Relaxed structures: GaP0.125Sb0.875/AlSb on GaSb(001)

Each layer is strained to the substrate's lattice, and an alloy is one quasirandom cell.

A superlattice of the two layers (Al24Ga24P4Sb44), relaxed in r2SCAN:
96
Lattice="8.6394 0 0 0 8.6394 0 0 0 36.488" pbc="T T T"
Ga 4.31 4.32 0.678
Ga 4.165 0.005 0.816
Ga 0.009 4.274 0.753
Ga 0.166 0.047 0.875
Sb 6.453 0.028 2.222
Sb 2.195 4.301 2.237
Sb 6.443 4.282 2.228
P 2.2 0.034 2.25
Ga 2.182 6.63 3.577
Ga 2.299 2.029 3.697
Ga 6.472 6.482 3.675
Ga 6.316 2.142 3.803
Sb 0.008 2.134 5.135
P 4.293 2.125 5.147
Sb 0.025 6.503 5.133
Sb 4.304 6.495 5.152
Ga 4.297 4.158 6.529
Ga 4.318 0.143 6.554
Ga 0.017 4.312 6.633
Ga 8.638 0.004 6.668
Sb 2.183 0.02 8.13
Sb 6.455 0.024 8.132
Sb 2.181 4.287 8.127
Sb 6.458 4.292 8.138
Ga 2.186 6.472 9.627
Ga 6.486 2.132 9.705
Ga 2.162 2.155 9.668
Ga 6.454 6.505 9.668
Sb 0.03 2.137 11.208
Sb 4.299 2.135 11.203
Sb 0.028 6.502 11.198
Sb 4.294 6.506 11.201
Ga 0.007 4.302 12.699
Ga 4.317 4.321 12.662
Ga 0.164 0.023 12.809
Ga 4.178 0.002 12.783
P 2.197 0.025 14.192
Sb 6.465 0.013 14.183
Sb 2.186 4.311 14.194
Sb 6.456 4.296 14.2
Ga 2.182 6.637 15.534
Ga 2.287 2.023 15.635
Ga 6.476 6.486 15.663
Ga 6.334 2.138 15.753
Sb 0.021 2.127 17.104
P 4.287 2.122 17.091
Sb 0.041 6.514 17.112
Sb 4.292 6.503 17.128
Al 4.314 0.165 18.527
Al 4.279 4.142 18.469
Al 0.042 4.311 18.611
Al 0.001 0.01 18.683
Sb 6.434 0.033 20.149
Sb 2.202 4.285 20.146
Sb 6.442 4.289 20.068
Sb 2.201 0.032 20.159
Al 6.434 6.462 21.642
Al 2.162 2.162 21.739
Al 6.476 2.182 21.707
Al 2.202 6.477 21.67
Sb 8.631 6.476 23.185
Sb 4.326 2.169 23.28
Sb 8.63 2.167 23.269
Sb 4.325 6.475 23.267
Al 4.322 0 24.822
Al 4.319 4.325 24.831
Al 8.637 4.342 24.798
Al 8.634 8.621 24.791
Sb 2.15 4.329 26.372
Sb 6.485 4.328 26.371
Sb 2.151 8.636 26.372
Sb 6.485 8.636 26.37
Al 2.154 2.167 27.932
Al 6.481 2.163 27.923
Al 2.157 6.478 27.94
Al 6.479 6.481 27.931
Sb 4.324 2.169 29.493
Sb 8.631 2.17 29.491
Sb 4.325 6.475 29.492
Sb 8.631 6.475 29.492
Al 8.636 0.002 31.032
Al 4.32 8.637 31.042
Al 4.34 4.327 31.071
Al 8.616 4.323 31.064
Sb 2.153 4.331 32.591
Sb 2.152 8.633 32.584
Sb 6.485 8.634 32.596
Sb 6.484 4.328 32.679
Al 2.16 2.161 34.121
Al 6.481 2.118 34.193
Al 2.135 6.482 34.157
Al 6.498 6.526 34.223
Sb 0.036 2.127 35.711
Sb 4.286 2.127 35.7
Sb 4.285 6.518 35.708
Sb 0.031 6.51 35.796
